Relaxed crystal structures

Ta5W11 (Pm), relaxed in r2SCAN:
{"group": "Pm", "cell": {"a": 6.409, "b": 6.396, "c": 6.409, "beta": 90.05}, "sites": [["Ta", "1a", 0, 0, 0], ["Ta", "1a", 0.0006, 0, 0.4942], ["Ta", "1b", 0.4932, 0.5, 0.001], ["Ta", "2c", 0.7455, 0.2514, 0.7461], ["W", "1a", 0.4951, 0, 0.495], ["W", "1a", 0.4949, 0, 0.9997], ["W", "1b", 0.494, 0.5, 0.4952], ["W", "1b", 0.999, 0.5, 0.495], ["W", "1b", 0.9986, 0.5, 0.9997], ["W", "2c", 0.2482, 0.2512, 0.7466], ["W", "2c", 0.2486, 0.2514, 0.2492], ["W", "2c", 0.746, 0.2512, 0.2486]]}

HfPt3 (Pmmn), relaxed in r2SCAN:
{"group": "Pmmn", "origin": 2, "cell": {"a": 4.552, "b": 5.669, "c": 5.023}, "sites": [["Hf", "2a", 0.25, 0.25, 0.1604], ["Pt", "2b", 0.25, 0.75, 0.1774], ["Pt", "4e", 0.25, 0.0039, 0.6674]]}
